Relaxed structures: In0.125Ga0.875As0.375P0.625/AlAs0.8125P0.1875 on AlAs0.8125P0.1875(001)

Each layer is strained to the substrate's lattice, and an alloy is one quasirandom cell.

Bulk In0.125Ga0.875As0.375P0.625, strained in its (001) plane (6 As, 14 Ga, 2 In and 10 P atoms), relaxed in r2SCAN+rVV10:
32
Lattice="7.9592 0 0 0 7.9592 0 0 0 11.039" pbc="T T T"
In 4.03 0.043 0.702
Ga 7.91 0.049 0.71
In 3.979 3.938 0.755
Ga 7.955 3.934 0.759
As 1.902 0.012 2.175
P 6.063 0.013 2.181
P 1.896 3.965 2.179
P 6.063 3.967 2.18
Ga 1.959 2.039 3.545
Ga 6.007 1.992 3.501
Ga 1.957 5.919 3.525
Ga 6.008 5.967 3.483
P 3.996 2.003 4.807
P 3.995 5.955 4.805
P 7.947 2.002 4.857
P 7.947 5.956 4.856
Ga 3.983 0.005 6.123
Ga 7.957 0.006 6.131
Ga 4.031 3.972 6.166
Ga 7.908 3.972 6.172
As 1.976 0.016 7.539
As 5.984 0.014 7.542
As 1.974 3.965 7.534
P 5.985 3.963 7.536
Ga 6 2.042 8.943
Ga 6.006 5.915 8.869
Ga 1.949 5.967 8.916
Ga 1.953 1.995 8.986
P 3.99 2.01 10.195
As 3.992 5.952 10.202
P 7.942 2.007 10.373
As 7.941 5.955 10.378

A superlattice of the two layers (24 Al, 27 As, 20 Ga, 4 In and 21 P atoms), relaxed in r2SCAN:
96
Lattice="7.9592 0 0 0 7.9592 0 0 0 33.4364" pbc="T T T"
In 3.98 4.02 0.733
In 4.017 7.918 0.697
Ga 7.918 7.954 0.744
Ga 7.956 3.987 0.777
P 1.906 3.991 2.183
P 6.053 3.991 2.181
As 1.91 7.949 2.199
P 6.051 7.948 2.184
Ga 1.971 2.044 3.532
Ga 5.996 1.992 3.482
Ga 6.006 5.967 3.512
Ga 1.958 5.916 3.562
P 3.998 2.005 4.81
P 7.947 2.004 4.84
P 3.996 5.954 4.833
P 7.945 5.954 4.881
Ga 3.984 0.01 6.136
Ga 7.956 0.014 6.138
Ga 4.032 3.968 6.18
Ga 7.908 3.963 6.18
As 1.974 3.961 7.547
P 5.985 3.96 7.547
As 1.975 0.02 7.551
As 5.984 0.017 7.553
Ga 6.006 5.914 8.88
Ga 1.95 5.967 8.927
Ga 1.956 1.995 9.002
Ga 5.997 2.042 8.954
P 3.992 2.011 10.214
As 3.993 5.95 10.219
P 7.94 2.008 10.381
As 7.94 5.954 10.388
In 4.036 0.045 11.758
Ga 7.906 0.051 11.753
In 3.979 3.937 11.818
Ga 7.955 3.93 11.808
As 1.896 0.015 13.213
P 6.072 0.019 13.237
P 1.888 3.959 13.237
P 6.07 3.961 13.237
Ga 6.017 5.967 14.532
Ga 1.947 2.026 14.603
Ga 6.02 1.992 14.574
Ga 1.949 5.927 14.563
P 3.99 5.962 15.832
P 3.99 1.996 15.861
P 7.954 5.963 15.923
P 7.955 1.996 15.966
Al 3.991 3.985 17.182
Al 0.002 7.943 17.241
Al 3.981 7.953 17.168
Al 7.951 3.995 17.254
As 2.012 3.994 18.626
As 5.95 3.993 18.643
As 2.012 7.945 18.624
As 5.95 7.945 18.625
Al 1.996 1.99 20.024
Al 5.965 1.986 20.03
Al 2.037 5.97 20.069
Al 5.924 5.973 20.075
As 3.979 1.989 21.441
P 3.979 5.971 21.446
As 0.002 1.989 21.45
As 0.002 5.971 21.453
Al 3.98 4.02 22.812
Al 3.979 7.919 22.813
Al 0 3.981 22.878
Al 0.001 7.958 22.88
As 2.018 3.985 24.266
As 5.942 3.986 24.266
As 2.018 7.954 24.266
As 5.942 7.954 24.266
Al 2.049 1.989 25.682
Al 5.91 1.99 25.684
Al 2.043 5.971 25.691
Al 5.915 5.97 25.692
As 0.001 1.988 27.038
As 0.001 5.972 27.038
P 3.978 1.989 27.079
P 3.978 5.971 27.08
Al 3.979 0.001 28.422
Al 0.003 3.986 28.445
Al 3.975 3.979 28.415
Al 7.958 7.954 28.453
As 5.971 3.988 29.841
As 1.985 3.987 29.858
As 1.986 7.951 29.86
As 5.971 7.952 29.86
Al 1.954 1.99 31.267
Al 6 2 31.255
Al 2.001 5.969 31.3
Al 5.955 5.959 31.287
As 3.982 2 32.574
P 3.984 5.958 32.566
As 7.951 5.962 32.743
As 7.95 1.999 32.753
